Relaxed point defects in ZrHfAl4 (P63mc)

Each is one defect in a periodic cell, named by the atoms that it adds and removes. Nearby atoms may have rearranged, and its site needn't be the most stable one. Unless it was free, the lattice is the bulk crystal's, which may come from another functional.

One interstitial H atom (Al8HHf2Zr2), relaxed in r2SCAN with the lattice free:
13
Lattice="2.6399 4.5574 -0.0027 0.0021 -9.1161 0.0107 -0.0087 0.0102 -8.7439" pbc="T T T"
Al 0.026 -0.012 -8.736
Zr 0.004 -6.073 -8.145
Al 1.301 -3.771 -6.61
Al 1.338 0.78 -6.557
Al 0.001 -1.559 -6.538
Hf 0.019 -6.101 -4.898
H 0.874 -4.405 -4.806
Al 0.1 -0.031 -4.332
Zr 0.009 -3.029 -3.769
Al 0.016 -7.579 -2.148
Al 1.314 -5.355 -2.118
Al 1.379 -0.793 -2.137
Hf 0.014 -3.051 -0.53
